Relaxed structures from a DFT study of these cases:
- bis(ethylcyclopentadienyl)ruthenium adsorbed on a full inhibitor layer of butanal (bound by butanal → C4H7O* + ½ H2; 5.9 per nm²) on bare Mo(110)
- the reaction Ru(EtCp)2 → C14H17Ru* + H* (by C-H scission; Ru(EtCp)2 = bis(ethylcyclopentadienyl)ruthenium) at a full inhibitor layer of butanal (bound by butanal → C4H7O* + ½ H2; 5.9 per nm²) on bare Mo(110)
- the reaction [C4H7O]* + Ru(EtCp)2 → EtCp* + [C4H7O]Ru(EtCp)* (Ru(EtCp)2 = bis(ethylcyclopentadienyl)ruthenium) at a full inhibitor layer of butanal (bound by butanal → C4H7O* + ½ H2; 5.9 per nm²) on bare Mo(110)
- the reaction Ru(EtCp)2 → Ru(EtCp)* + EtCp* (Ru(EtCp)2 = bis(ethylcyclopentadienyl)ruthenium) at a full inhibitor layer of butanal (bound by butanal → C4H7O* + ½ H2; 5.9 per nm²) on bare Mo(110)
- bis(ethylcyclopentadienyl)ruthenium adsorbed on a full inhibitor layer of butanal (bound by butanal → C4H7O* + ½ H2; 5.9 per nm²), less one molecule per cell, on bare Mo(110)
- the reaction Ru(EtCp)2 → C14H17Ru* + H* (by C-H scission; Ru(EtCp)2 = bis(ethylcyclopentadienyl)ruthenium) at a full inhibitor layer of butanal (bound by butanal → C4H7O* + ½ H2; 5.9 per nm²), less one molecule per cell, on bare Mo(110)
- the reaction [C4H7O]* + Ru(EtCp)2 → EtCp* + [C4H7O]Ru(EtCp)* (Ru(EtCp)2 = bis(ethylcyclopentadienyl)ruthenium) at a full inhibitor layer of butanal (bound by butanal → C4H7O* + ½ H2; 5.9 per nm²), less one molecule per cell, on bare Mo(110)
- the reaction Ru(EtCp)2 → Ru(EtCp)* + EtCp* (Ru(EtCp)2 = bis(ethylcyclopentadienyl)ruthenium) at a full inhibitor layer of butanal (bound by butanal → C4H7O* + ½ H2; 5.9 per nm²), less one molecule per cell, on bare Mo(110)

They can include metastable forms and reference structures, such as a clean host or a free molecule. Learned potentials proposed many of the starting structures, and made any amorphous part.

A slab (C36H63Mo88O9), relaxed in r2SCAN+rVV10 with the first 44 atoms held:
196
Lattice="12.9631 0 0 -6.1003 11.8623 0 0 0 27.5" pbc="T T F"
Mo 6.482 0 6
Mo 9.15 0.539 6
Mo 11.819 1.078 6
Mo 1.525 1.618 6
Mo 4.194 2.157 6
Mo 6.863 2.696 6
Mo 9.532 3.235 6
Mo -0.762 3.774 6
Mo 1.906 4.314 6
Mo 4.575 4.853 6
Mo 7.244 5.392 6
Mo -3.05 5.931 6
Mo -0.381 6.47 6
Mo 2.288 7.01 6
Mo 4.957 7.549 6
Mo 7.625 8.088 6
Mo -2.669 8.627 6
Mo 0 9.166 6
Mo 2.669 9.706 6
Mo 5.338 10.245 6
Mo -4.957 10.784 6
Mo -2.288 11.323 6
Mo 0 0 8.223
Mo 2.669 0.539 8.223
Mo 5.338 1.078 8.223
Mo 8.007 1.618 8.223
Mo 10.676 2.157 8.223
Mo 0.381 2.696 8.223
Mo 3.05 3.235 8.223
Mo 5.719 3.774 8.223
Mo 8.388 4.314 8.223
Mo -1.906 4.853 8.223
Mo 0.763 5.392 8.223
Mo 3.431 5.931 8.223
Mo 6.1 6.47 8.223
Mo 8.769 7.01 8.223
Mo -1.525 7.549 8.223
Mo 1.144 8.088 8.223
Mo 3.813 8.627 8.223
Mo 6.482 9.166 8.223
Mo -3.813 9.706 8.223
Mo -1.144 10.245 8.223
Mo 1.525 10.784 8.223
Mo 4.194 11.323 8.223
Mo 1.514 1.582 10.42
Mo 4.184 2.179 10.41
Mo 9.557 3.235 10.374
Mo 2.286 7.023 10.431
Mo 7.628 8.091 10.436
Mo 5.313 10.238 10.431
Mo -4.969 10.769 10.403
Mo 9.123 0.518 10.512
Mo 11.813 1.056 10.462
Mo 6.883 2.702 10.484
Mo -0.746 3.768 10.469
Mo 1.891 4.293 10.451
Mo 4.602 4.853 10.488
Mo 7.253 5.408 10.482
Mo 9.915 5.914 10.469
Mo -0.373 6.468 10.499
Mo 4.959 7.544 10.478
Mo -2.663 8.626 10.482
Mo 0.005 9.205 10.45
Mo 2.668 9.731 10.481
Mo -2.303 11.325 10.451
Mo 0.358 11.858 10.494
Mo 2.681 0.522 12.54
Mo 10.659 2.193 12.513
Mo 2.974 3.117 12.545
Mo 12.906 0.068 12.589
Mo 5.303 1.074 12.614
Mo 7.94 1.795 12.616
Mo 8.478 4.269 12.629
Mo 3.397 5.849 12.58
Mo -1.431 7.59 12.551
Mo 3.837 8.57 12.638
Mo 6.49 9.133 12.583
Mo -3.815 9.728 12.577
Mo 0.405 2.664 12.73
Mo 5.594 3.794 12.668
Mo -1.95 4.757 12.673
Mo 0.828 5.387 12.694
Mo 6.307 6.537 12.723
Mo 8.762 7.046 12.713
Mo 1.2 7.989 12.654
Mo -1.11 10.192 12.803
Mo 1.548 10.705 12.759
Mo 4.235 11.332 12.782
O 6.967 0.559 13.984
O 3.901 4.24 14.06
O -2.441 6.456 14.07
O 3.879 7.12 14.188
O 10.495 1.006 14.269
O -0.12 4.27 14.295
O 6.284 5.082 14.262
O -3.988 8.591 14.303
O 2.977 10.653 14.423
C 11.647 0.276 14.537
C 2.677 7.779 14.48
C 7.741 9.168 14.543
H -2.221 9.754 14.487
C 5.752 0.122 14.577
C -0.076 1.084 14.578
C 7.607 4.813 14.593
C 7.954 3.413 14.744
H 1.797 5.904 14.72
C 1.477 6.964 14.68
C 6.618 8.262 14.705
H -0.428 2.105 14.788
H 7.011 7.234 14.809
C -0.223 10.546 14.808
H 7.055 2.798 14.878
H 2.826 8.586 15.192
H 7.792 10.027 15.208
H -4.389 11.854 15.152
H 8.047 5.528 15.292
C -1.449 9.867 15.321
H 0.709 10.232 15.278
H 5.388 11.415 15.337
H 5.42 0.801 15.371
C 4.071 4.185 15.422
C -2.338 6.253 15.423
H 3.756 2.149 15.506
C 0.425 4.091 15.534
H 8.462 0.357 15.632
C 1.007 0.712 15.589
H 1.51 4.188 15.558
H -1.249 8.842 15.625
C 2.8 11.226 15.64
H 9.447 2.166 15.696
H 9.82 3.866 15.671
H -1.595 5.504 15.669
H 1.594 1.619 15.765
C 9.002 3.153 15.808
H 4.808 7.992 15.835
H 4.299 5.149 15.86
C 5.732 8.561 15.9
H 5.451 9.615 15.887
C 0.799 7.33 15.994
H 0.649 8.412 16.022
C 3.989 3.038 16.092
H -0.186 6.876 16.079
H -2.476 11.62 16.112
H -3.782 7.592 16.163
C -3.047 6.833 16.391
C -2.214 10.607 16.418
H -1.3 3.567 16.631
C -0.227 3.743 16.648
H -3.138 10.078 16.663
H 3.511 9.644 16.836
C 3.084 10.641 16.808
H 6.953 11.026 16.837
C 0.487 0.176 16.924
C 8.411 3.309 17.208
H 1.815 5.858 17.226
C 1.658 6.937 17.196
H 2.641 7.414 17.152
C 6.424 8.216 17.219
H -0.325 0.803 17.3
H 6.667 7.149 17.254
H 7.359 8.769 17.346
H -1.602 10.668 17.323
H 7.585 2.606 17.359
H 8.016 4.316 17.36
C 4.238 2.863 17.555
H 1.283 0.152 17.673
H 5.05 2.133 17.678
H 1.553 3.808 17.802
C -2.81 6.489 17.826
H 8.532 0.451 17.945
C 0.501 3.541 17.942
H 5.486 4.602 17.89
H -2.149 5.622 17.887
H 3.363 2.384 18.015
H 9.159 3.118 17.984
H 1.187 7.237 18.136
H 5.783 8.442 18.076
C 2.777 11.29 18.118
H 0.497 2.48 18.211
H 3.78 4.872 18.249
H -1.263 7.973 18.186
C 4.588 4.139 18.306
H 9.207 6.193 18.296
H 0.793 10.441 18.34
C -2.213 7.653 18.621
H -2.885 8.514 18.619
H 3.69 11.367 18.722
H -0.071 5.4 18.921
C 1.724 10.51 18.909
C -0.086 4.327 19.114
H 2.064 9.491 19.107
H -1.122 4.034 19.299
H 4.776 3.929 19.36
H -2.036 7.368 19.66
H 1.508 10.986 19.868
H 0.481 4.138 20.028

A slab (C46H74Mo88O8Ru), relaxed in r2SCAN+rVV10 with the first 44 atoms held:
217
Lattice="12.9631 0 0 -6.1003 11.8623 0 0 0 32.5" pbc="T T F"
Mo 6.482 0 6
Mo 9.15 0.539 6
Mo 11.819 1.078 6
Mo 1.525 1.618 6
Mo 4.194 2.157 6
Mo 6.863 2.696 6
Mo 9.532 3.235 6
Mo -0.762 3.774 6
Mo 1.906 4.314 6
Mo 4.575 4.853 6
Mo 7.244 5.392 6
Mo -3.05 5.931 6
Mo -0.381 6.47 6
Mo 2.288 7.01 6
Mo 4.957 7.549 6
Mo 7.625 8.088 6
Mo -2.669 8.627 6
Mo 0 9.166 6
Mo 2.669 9.706 6
Mo 5.338 10.245 6
Mo -4.957 10.784 6
Mo -2.288 11.323 6
Mo 0 0 8.223
Mo 2.669 0.539 8.223
Mo 5.338 1.078 8.223
Mo 8.007 1.618 8.223
Mo 10.676 2.157 8.223
Mo 0.381 2.696 8.223
Mo 3.05 3.235 8.223
Mo 5.719 3.774 8.223
Mo 8.388 4.314 8.223
Mo -1.906 4.853 8.223
Mo 0.763 5.392 8.223
Mo 3.431 5.931 8.223
Mo 6.1 6.47 8.223
Mo 8.769 7.01 8.223
Mo -1.525 7.549 8.223
Mo 1.144 8.088 8.223
Mo 3.813 8.627 8.223
Mo 6.482 9.166 8.223
Mo -3.813 9.706 8.223
Mo -1.144 10.245 8.223
Mo 1.525 10.784 8.223
Mo 4.194 11.323 8.223
Mo 1.519 1.588 10.436
Mo 4.178 2.167 10.428
Mo 9.541 3.227 10.381
Mo 9.897 5.91 10.419
Mo 2.294 7.029 10.436
Mo -2.65 8.615 10.445
Mo 0.005 9.188 10.407
Mo -4.96 10.765 10.416
Mo 6.472 0.001 10.463
Mo 9.129 0.52 10.493
Mo 11.819 1.065 10.461
Mo 6.866 2.69 10.508
Mo -0.751 3.769 10.466
Mo 1.901 4.309 10.47
Mo 4.601 4.854 10.491
Mo 7.25 5.39 10.497
Mo -0.375 6.463 10.473
Mo 4.966 7.556 10.49
Mo 7.642 8.097 10.458
Mo 2.677 9.726 10.469
Mo 5.325 10.235 10.46
Mo -2.304 11.321 10.456
Mo 2.662 0.53 12.548
Mo 10.631 2.152 12.523
Mo -1.507 7.538 12.509
Mo -0.025 0.086 12.618
Mo 7.956 1.762 12.623
Mo 2.964 3.154 12.573
Mo -1.919 4.762 12.621
Mo 3.423 5.936 12.603
Mo 8.816 6.998 12.633
Mo 1.152 8.035 12.619
Mo 6.545 9.114 12.643
Mo -1.154 10.197 12.587
Mo 5.261 1.085 12.697
Mo 0.409 2.684 12.748
Mo 5.572 3.816 12.707
Mo 8.525 4.316 12.685
Mo 0.775 5.45 12.678
Mo 6.265 6.538 12.698
Mo 3.782 8.567 12.693
Mo -3.824 9.642 12.696
Mo 1.521 10.731 12.673
Mo 4.244 11.366 12.756
O 7.043 0.47 14.036
O 3.855 4.336 14.055
O -0.37 4.369 14.129
O 10.452 0.959 14.3
O 6.28 5.107 14.274
O 3.67 7.194 14.315
O 3.012 10.545 14.289
O -3.865 8.326 14.363
C 11.655 0.319 14.546
H -0.589 10.482 14.461
C -0.127 1.199 14.606
C 7.596 4.773 14.621
C 1.235 6.971 14.629
C 2.441 7.786 14.569
C 7.92 9.003 14.624
C -1.181 11.479 14.557
C 5.861 0.678 14.737
H -0.548 2.216 14.718
H 6.815 2.866 14.683
C 7.812 3.328 14.692
C 6.666 8.249 14.728
H 1.499 5.909 14.814
H 6.901 7.188 14.893
H -3.246 11.167 15.069
H 2.518 8.59 15.295
H 5.496 11.418 15.322
C 3.827 4.36 15.427
H 8.024 5.426 15.386
H 0.097 8.577 15.435
H 4.714 8.942 15.426
H -4.905 9.804 15.351
C -0.407 4.39 15.499
H -0.748 7.053 15.498
H 5.933 1.313 15.617
H 1.719 1.497 15.648
H 3.638 2.324 15.559
H -2.386 4.975 15.552
C 0.235 7.514 15.643
C 2.95 10.835 15.61
C -2.289 11.343 15.577
H 8.687 1.673 15.728
C 0.798 0.925 15.779
C 8.625 2.757 15.842
H 9.657 3.109 15.811
H 3.926 5.359 15.834
C 5.707 8.731 15.819
H -5.014 11.734 15.755
H 0.923 10.444 15.881
H 0.542 4.127 15.967
H 3.701 0.423 16.123
C 3.699 3.244 16.135
H -2.091 9.24 16.065
H 3.892 11.129 16.055
C -1.521 4.694 16.157
H 6.08 9.68 16.222
C 1.851 10.733 16.36
H 5.207 6.772 16.558
C -2.039 10.208 16.569
C 5.586 7.717 16.951
H -1.05 10.31 17.028
C 0.166 1.24 17.134
C 0.712 7.336 17.084
H -0.058 2.304 17.228
H 6.939 2.737 17.216
C 7.978 3.083 17.191
H 1.702 7.779 17.22
H 12.185 0.7 17.256
H 0.781 6.277 17.345
H 7.959 4.158 17.386
H 6.556 7.527 17.416
H -2.778 10.223 17.373
H -5.057 10.433 17.467
C 3.659 3.148 17.624
C -1.687 4.707 17.639
H 9.51 5.961 17.649
H 4.904 8.066 17.733
H -1.948 6.857 17.831
H 0.033 7.816 17.794
C 1.793 11.021 17.825
H 2.729 2.643 17.92
H 10.727 3.808 17.95
H 9.667 0.397 18.026
H 0.823 0.947 17.959
H 4.46 2.471 17.954
H 8.509 2.599 18.015
H 1.082 11.842 18
H -0.71 4.653 18.131
H 4.745 4.95 18.15
H 2.997 5.168 18.072
C -2.463 5.936 18.111
H 1.353 10.155 18.338
H 3.843 10.544 18.342
C 3.787 4.471 18.363
C 7.684 9.975 18.418
H -3.81 8.287 18.518
C 3.128 11.361 18.47
H 3.849 0.289 18.969
C 8.345 8.837 18.976
H -2.597 5.934 19.195
H 6.008 11.233 19.213
C 6.68 10.398 19.341
H 3.719 4.315 19.441
H -1.001 9.745 19.398
H 3.009 11.54 19.541
C 3.455 0.05 19.947
C 7.749 8.57 20.247
H 1.872 1.61 20.259
Ru -4.317 10.556 20.269
H 3.991 9.094 20.461
C 6.717 9.536 20.481
C -1.086 9.882 20.481
C 2.408 0.748 20.627
H 0.502 11.358 20.616
H 1.057 9.692 20.826
C -2.211 10.823 20.77
H 8.03 7.778 20.926
H -1.318 8.9 20.903
C 0.244 10.388 21.045
H 4.786 7.682 21.153
C 4.514 8.721 21.344
C 5.762 9.562 21.63
H 5.471 10.596 21.835
C 2.193 0.098 21.883
C -2.994 10.864 21.97
H 0.183 10.51 22.128
H 3.82 8.745 22.187
H 6.261 9.19 22.529
H 1.467 0.383 22.629
H -2.909 10.173 22.796

A slab (C46H74Mo88O8Ru), relaxed in r2SCAN+rVV10 with the first 44 atoms held:
217
Lattice="12.9631 0 0 -6.1003 11.8623 0 0 0 32.5" pbc="T T F"
Mo 6.482 0 6
Mo 9.15 0.539 6
Mo 11.819 1.078 6
Mo 1.525 1.618 6
Mo 4.194 2.157 6
Mo 6.863 2.696 6
Mo 9.532 3.235 6
Mo -0.762 3.774 6
Mo 1.906 4.314 6
Mo 4.575 4.853 6
Mo 7.244 5.392 6
Mo -3.05 5.931 6
Mo -0.381 6.47 6
Mo 2.288 7.01 6
Mo 4.957 7.549 6
Mo 7.625 8.088 6
Mo -2.669 8.627 6
Mo 0 9.166 6
Mo 2.669 9.706 6
Mo 5.338 10.245 6
Mo -4.957 10.784 6
Mo -2.288 11.323 6
Mo 0 0 8.223
Mo 2.669 0.539 8.223
Mo 5.338 1.078 8.223
Mo 8.007 1.618 8.223
Mo 10.676 2.157 8.223
Mo 0.381 2.696 8.223
Mo 3.05 3.235 8.223
Mo 5.719 3.774 8.223
Mo 8.388 4.314 8.223
Mo -1.906 4.853 8.223
Mo 0.763 5.392 8.223
Mo 3.431 5.931 8.223
Mo 6.1 6.47 8.223
Mo 8.769 7.01 8.223
Mo -1.525 7.549 8.223
Mo 1.144 8.088 8.223
Mo 3.813 8.627 8.223
Mo 6.482 9.166 8.223
Mo -3.813 9.706 8.223
Mo -1.144 10.245 8.223
Mo 1.525 10.784 8.223
Mo 4.194 11.323 8.223
Mo 1.52 1.588 10.434
Mo 4.179 2.168 10.428
Mo 9.541 3.227 10.38
Mo 9.897 5.91 10.419
Mo 2.295 7.029 10.437
Mo -2.65 8.615 10.446
Mo 0.006 9.187 10.406
Mo -4.961 10.764 10.415
Mo 6.472 0.001 10.462
Mo 9.129 0.52 10.492
Mo 11.82 1.065 10.461
Mo 6.867 2.691 10.507
Mo -0.751 3.768 10.465
Mo 1.902 4.31 10.469
Mo 4.601 4.854 10.493
Mo 7.25 5.389 10.498
Mo -0.374 6.462 10.472
Mo 4.966 7.556 10.491
Mo 7.642 8.095 10.46
Mo 2.677 9.726 10.468
Mo 5.324 10.234 10.459
Mo -2.304 11.321 10.455
Mo 2.664 0.527 12.548
Mo 10.63 2.151 12.524
Mo -1.508 7.537 12.509
Mo -0.024 0.085 12.616
Mo 7.958 1.76 12.622
Mo 2.963 3.152 12.573
Mo -1.919 4.762 12.622
Mo 3.424 5.935 12.605
Mo 8.817 6.999 12.635
Mo 1.151 8.032 12.618
Mo 6.547 9.112 12.642
Mo -1.152 10.195 12.586
Mo 5.262 1.083 12.695
Mo 0.41 2.681 12.745
Mo 5.572 3.817 12.709
Mo 8.524 4.316 12.684
Mo 0.777 5.447 12.676
Mo 6.263 6.538 12.699
Mo 3.777 8.568 12.698
Mo -3.822 9.642 12.696
Mo 1.523 10.73 12.67
Mo 4.246 11.366 12.752
O 7.052 0.466 14.036
O 3.853 4.332 14.059
O -0.362 4.368 14.128
O 10.453 0.954 14.3
O 6.276 5.109 14.277
O 3.667 7.194 14.316
O 3.018 10.537 14.282
O -3.865 8.335 14.368
C 11.659 0.316 14.544
H -0.583 10.48 14.456
C -0.127 1.2 14.605
C 7.594 4.774 14.618
C 1.233 6.966 14.627
C 2.437 7.783 14.571
C 7.916 9.009 14.623
C -1.176 11.478 14.553
C 5.868 0.676 14.733
H -0.555 2.214 14.718
H 6.807 2.867 14.681
C 7.805 3.328 14.69
C 6.667 8.248 14.73
H 1.501 5.905 14.809
H 6.909 7.191 14.903
H -3.235 11.141 15.074
H 2.512 8.587 15.298
H -4.916 9.817 15.344
H 5.503 11.413 15.319
C 3.819 4.353 15.431
H 8.023 5.423 15.384
H 0.091 8.566 15.439
H 4.72 8.982 15.392
C -0.392 4.373 15.498
H -0.751 7.04 15.496
H 5.939 1.308 15.615
H 3.669 2.314 15.567
H -2.372 4.954 15.571
C 0.231 7.503 15.643
C 2.961 10.827 15.604
C -2.279 11.34 15.577
H 1.707 1.532 15.658
H 8.68 1.67 15.722
H -4.986 11.753 15.748
C 0.799 0.936 15.779
C 8.616 2.753 15.839
H 9.647 3.107 15.812
H 3.896 5.353 15.839
C 5.695 8.736 15.807
H 0.934 10.436 15.885
H 0.558 4.102 15.957
H 3.905 11.118 16.046
H 3.698 0.425 16.11
C 3.712 3.236 16.142
H -2.065 9.246 16.096
C -1.503 4.666 16.166
H 6.085 9.665 16.239
C 1.866 10.723 16.359
H 5.155 6.769 16.494
C -2.006 10.223 16.583
C 5.516 7.707 16.917
H -1.008 10.334 17.019
C 0.151 1.227 17.134
C 0.709 7.32 17.082
H -0.139 2.276 17.213
H 6.927 2.726 17.208
C 7.964 3.075 17.187
H 1.7 7.76 17.219
H 12.209 0.629 17.269
H 0.775 6.26 17.342
H 7.941 4.15 17.384
H 6.461 7.51 17.428
H -2.726 10.249 17.403
H -5.004 10.534 17.473
C 3.671 3.142 17.631
C -1.661 4.647 17.65
H 9.537 5.9 17.687
H 4.796 8.049 17.668
H 0.032 7.8 17.795
C 1.822 10.997 17.828
H 2.739 2.64 17.929
H 10.758 3.74 17.943
H -1.921 6.79 17.903
H 9.689 0.384 18.031
H 0.829 0.992 17.96
H 4.469 2.462 17.961
H 8.495 2.59 18.012
H 1.109 11.814 18.018
H -0.681 4.586 18.135
H 4.757 4.949 18.139
H 3.007 5.161 18.083
C -2.438 5.862 18.153
H -3.787 8.25 18.221
H 1.39 10.125 18.336
H 3.883 10.528 18.316
C 3.803 4.468 18.367
C 7.74 9.963 18.359
C 3.162 11.337 18.465
C 8.388 8.753 18.76
H 3.945 0.144 19.143
H -2.577 5.828 19.235
H -0.92 9.555 19.278
C 6.753 10.282 19.341
H 6.098 11.141 19.331
H 3.749 4.317 19.446
H 3.051 11.496 19.539
C 7.8 8.334 19.993
C -2.55 11.653 20.085
H 4.047 8.92 20.317
Ru -4.236 10.289 20.254
C 6.787 9.278 20.361
C -1.007 9.559 20.368
H 1.991 1.321 20.593
H 8.071 7.455 20.56
H -1.247 8.534 20.667
H 1.134 9.313 20.693
H 0.591 10.996 20.686
H 4.816 7.399 20.765
C -2.125 10.467 20.769
C 2.515 0.413 20.851
C 0.325 9.983 20.994
C 4.573 8.402 21.122
C 5.843 9.164 21.514
H 5.579 10.164 21.869
H 3.891 8.31 21.969
C -2.902 10.372 21.97
C -3.802 11.481 22.021
H 0.262 9.972 22.083
H 6.341 8.655 22.344
H -2.821 9.585 22.706
H -4.52 11.683 22.801

A slab (C46H74Mo88O8Ru), relaxed in r2SCAN+rVV10 with the first 44 atoms held:
217
Lattice="12.9631 0 0 -6.1003 11.8623 0 0 0 32.5" pbc="T T F"
Mo 6.482 0 6
Mo 9.15 0.539 6
Mo 11.819 1.078 6
Mo 1.525 1.618 6
Mo 4.194 2.157 6
Mo 6.863 2.696 6
Mo 9.532 3.235 6
Mo -0.762 3.774 6
Mo 1.906 4.314 6
Mo 4.575 4.853 6
Mo 7.244 5.392 6
Mo -3.05 5.931 6
Mo -0.381 6.47 6
Mo 2.288 7.01 6
Mo 4.957 7.549 6
Mo 7.625 8.088 6
Mo -2.669 8.627 6
Mo 0 9.166 6
Mo 2.669 9.706 6
Mo 5.338 10.245 6
Mo -4.957 10.784 6
Mo -2.288 11.323 6
Mo 0 0 8.223
Mo 2.669 0.539 8.223
Mo 5.338 1.078 8.223
Mo 8.007 1.618 8.223
Mo 10.676 2.157 8.223
Mo 0.381 2.696 8.223
Mo 3.05 3.235 8.223
Mo 5.719 3.774 8.223
Mo 8.388 4.314 8.223
Mo -1.906 4.853 8.223
Mo 0.763 5.392 8.223
Mo 3.431 5.931 8.223
Mo 6.1 6.47 8.223
Mo 8.769 7.01 8.223
Mo -1.525 7.549 8.223
Mo 1.144 8.088 8.223
Mo 3.813 8.627 8.223
Mo 6.482 9.166 8.223
Mo -3.813 9.706 8.223
Mo -1.144 10.245 8.223
Mo 1.525 10.784 8.223
Mo 4.194 11.323 8.223
Mo 1.524 1.586 10.417
Mo 4.173 2.163 10.413
Mo 9.542 3.239 10.391
Mo -3.041 5.925 10.443
Mo 7.635 8.087 10.437
Mo 5.316 10.241 10.426
Mo -4.963 10.773 10.396
Mo 6.455 0.001 10.482
Mo 9.119 0.529 10.486
Mo 11.815 1.073 10.453
Mo 6.868 2.698 10.501
Mo -0.746 3.768 10.464
Mo 1.895 4.291 10.453
Mo 4.599 4.856 10.488
Mo 7.253 5.402 10.496
Mo -0.354 6.453 10.48
Mo 2.284 7.032 10.45
Mo 4.961 7.551 10.467
Mo -2.656 8.62 10.466
Mo -0.006 9.18 10.479
Mo 2.661 9.721 10.466
Mo -2.292 11.308 10.464
Mo 10.624 2.146 12.525
Mo 3.449 5.876 12.546
Mo -0.035 0.103 12.587
Mo 2.666 0.517 12.564
Mo 5.218 1.072 12.631
Mo 7.998 1.684 12.615
Mo 2.969 3.145 12.555
Mo -1.495 7.567 12.642
Mo 6.499 9.155 12.552
Mo -3.812 9.718 12.597
Mo 0.395 2.685 12.724
Mo 5.61 3.8 12.679
Mo 8.507 4.318 12.657
Mo -1.897 4.764 12.655
Mo 0.805 5.409 12.687
Mo 6.235 6.563 12.695
Mo 8.764 7.041 12.658
Mo 1.185 7.943 12.743
Mo 3.723 8.653 12.692
Mo -1.127 10.181 12.745
Mo 1.532 10.711 12.706
Mo 4.262 11.354 12.728
H -2.618 6.292 13.594
O 3.89 4.293 14.055
O 4.019 7.098 14.146
O 7.351 0.484 14.164
O -0.22 4.285 14.191
O 6.304 5.121 14.239
O 3.09 10.419 14.233
O 10.44 0.916 14.304
O -4.029 8.541 14.296
C 11.65 0.268 14.514
C 2.764 7.658 14.471
C 7.739 9.163 14.541
C 6.088 0.858 14.625
C -0.132 1.149 14.58
C 7.613 4.906 14.635
H -0.365 10.704 14.575
C -0.981 11.66 14.619
H 1.98 5.709 14.684
C 1.631 6.759 14.732
C 6.558 8.339 14.672
H -0.547 2.144 14.8
H 7.1 2.9 14.848
C 7.982 3.531 14.797
H 6.873 7.286 14.764
C -1.395 8.352 14.805
H -1.949 9.294 14.911
H -0.38 8.558 15.133
H 1.575 0.008 15.236
H 2.868 8.417 15.24
H -5.137 10.021 15.207
H 8.016 5.659 15.319
H 5.5 11.351 15.269
H 6.102 1.576 15.443
H 9.925 2.783 15.427
C 4.106 4.32 15.409
C 0.108 4.132 15.519
H -3.036 7.094 15.529
C 0.93 0.806 15.613
H 4.618 8.663 15.626
C 3.061 10.616 15.579
H -2.715 10.849 15.625
H 1.576 1.683 15.696
H 3.463 2.401 15.654
H 1.171 3.959 15.683
H 4.515 5.26 15.75
H 3.584 0.702 15.791
C -1.964 11.63 15.77
C 9.021 3.217 15.852
H -1.454 6.475 15.9
C -2.041 7.389 15.85
C 5.674 8.679 15.862
H 1.055 10.152 15.913
H 4.008 10.909 16.006
C 3.878 3.257 16.172
H -1.823 4.353 16.18
C 1.142 7.01 16.164
H 5.899 9.699 16.185
H 9.309 4.17 16.313
H 0.81 8.041 16.277
H 0.293 6.379 16.395
C 2.006 10.413 16.366
H 8.247 1.301 16.476
C -0.805 4.155 16.483
H 5.749 6.696 16.704
C 8.485 2.269 16.92
C 0.409 0.428 17.001
C 5.946 7.724 17.017
H -4.144 9.037 17.024
H 6.799 11.306 17.01
H 2.676 5.768 17.069
H 3.06 7.484 17.093
C -1.258 11.421 17.105
H 5.674 0.256 17.213
C 2.246 6.762 17.191
C -2.17 8.01 17.212
H -0.86 10.408 17.183
H 6.99 7.779 17.337
H -0.331 1.151 17.352
H 7.586 2.671 17.4
C 4.265 3.098 17.606
H 5.926 4.467 17.568
C -3.27 8.832 17.625
H 1.229 0.393 17.724
H 9.23 2.1 17.703
H 4.873 2.189 17.681
H 1.194 2.74 17.875
C -0.562 4.003 17.947
H 5.312 7.934 17.883
C 2.054 10.52 17.858
H -1.943 11.566 17.941
H 1.554 4.446 18.087
H 3.902 11.64 18.11
H 3.382 2.891 18.221
C 5.053 4.259 18.19
H 4.459 5.174 18.247
H 1.861 6.84 18.213
H 4.107 9.888 18.186
H 1.404 11.342 18.185
H -1.254 3.241 18.334
H 7.385 5.832 18.345
H -0.287 7.493 18.316
C -1.227 8.021 18.294
H 1.592 9.617 18.281
C 0.857 3.656 18.359
H 9.632 4.355 18.372
H -0.879 4.935 18.435
C 3.441 10.712 18.456
C -3.001 9.358 18.925
C 9.343 5.077 19.116
C 8.148 5.856 19.106
Ru -3.103 7.209 19.08
H 5.407 4.024 19.195
C -1.729 8.856 19.341
H 0.922 3.51 19.439
H -3.64 10.023 19.489
H 3.385 10.757 19.545
H 6.666 8.157 19.835
C 10.073 5.41 20.298
C 8.124 6.676 20.28
H -1.233 9.073 20.275
H -1.946 4.986 20.605
H 5.423 6.132 20.636
C 7.024 7.597 20.702
C 9.318 6.387 21.016
C 5.856 6.843 21.343
H 7.425 8.332 21.405
H 5.068 7.532 21.654
H -3.364 6.844 21.954
H 6.186 6.283 22.22
